Relaxed point defects in Hf2TaC3 (Pnma)

Each is one defect in a periodic cell, named by the atoms that it adds and removes. Nearby atoms may have rearranged, and its site needn't be the most stable one. Unless it was free, the lattice is the bulk crystal's, which may come from another functional.

One interstitial Be atom (BeC48Hf32Ta16), relaxed in r2SCAN with the lattice free:
97
Lattice="6.4783 9.19 -0.0048 -6.4729 9.1861 -0.0065 -6.4744 -0.0079 9.7151" pbc="T T T"
Be -2.514 4.637 0.693
C -0.828 1.127 0.78
Hf -0.668 3.336 0.813
C -3.938 5.708 0.76
C -0.923 5.695 0.765
C 2.451 5.726 0.775
Hf -0.825 8.029 0.802
Ta -4.049 8.072 0.819
Ta 2.431 8.065 0.806
C -4.012 10.339 0.778
C -0.859 10.319 0.773
C 2.427 10.295 0.782
Ta 2.227 12.418 0.822
Ta -4.003 12.605 0.8
Hf -0.858 12.626 0.79
C -0.826 14.927 0.771
Hf -0.804 17.223 0.792
Hf -2.43 1.154 2.429
C -2.439 3.496 2.352
Hf 0.819 5.742 2.425
C -5.648 8.027 2.412
C 0.796 8.023 2.421
C 4.052 8.047 2.411
C -2.432 8.061 2.429
Hf -5.646 10.314 2.421
Hf -2.432 10.331 2.433
Hf 0.775 10.305 2.422
C -5.646 12.631 2.439
C -2.425 12.64 2.419
C 0.786 12.622 2.423
Hf -2.431 14.942 2.41
Hf 0.806 14.933 2.412
Hf -2.419 5.843 2.61
Hf -4.057 3.452 4.044
Ta -7.284 8.059 4.01
Hf 2.425 8.053 4.026
Hf -4.041 12.635 4.044
Ta -0.812 12.625 4.017
C -4.078 14.935 4.039
C -0.765 14.931 4.041
Ta -0.776 3.439 4.059
C -0.768 5.745 4.091
C -4.077 5.754 4.076
Hf -4.062 8.058 4.067
Ta -0.789 8.077 4.061
C -4.071 10.345 4.071
C -0.789 10.347 4.071
C 2.397 10.346 4.054
C -7.254 10.352 4.05
C -5.694 3.455 5.638
C -2.392 3.454 5.625
C -5.684 8.046 5.63
C 0.785 8.048 5.631
C -8.87 8.06 5.602
C -2.392 8.05 5.648
Hf -8.892 10.35 5.638
C -5.688 12.643 5.636
Hf -2.409 14.946 5.592
Ta -5.667 5.749 5.671
Hf -2.414 5.752 5.701
Ta -5.666 10.333 5.665
Hf -2.418 10.35 5.666
Ta 0.809 10.342 5.662
C -2.398 12.643 5.651
Ta -5.669 14.944 5.663
C -7.275 5.758 7.241
Hf -7.259 8.075 7.241
C -4.033 14.956 7.25
Hf -4.054 17.265 7.211
C -4.045 1.164 7.271
Hf -7.272 3.447 7.285
Hf -4.032 3.446 7.274
C -4.05 5.742 7.289
Hf -4.038 8.045 7.27
Hf -0.8 8.048 7.292
C -7.281 10.35 7.257
C -4.04 10.342 7.288
C -0.81 10.349 7.288
Hf -7.283 12.632 7.289
Hf -4.03 12.638 7.276
C -7.264 14.929 7.279
Ta -8.886 5.97 8.645
Hf -5.639 1.125 8.891
C -5.619 3.435 8.912
Hf -5.653 5.739 8.9
Ta -2.429 5.777 8.894
C -5.64 8.025 8.917
C -2.447 8.029 8.919
C -8.923 8.082 8.878
Ta -8.906 10.3 8.887
Hf -5.686 10.295 8.882
Ta -2.421 10.294 8.885
C -8.931 12.649 8.911
C -5.651 12.609 8.921
Hf -5.635 14.931 8.898
C -5.619 17.218 8.914
C -2.469 12.681 8.993
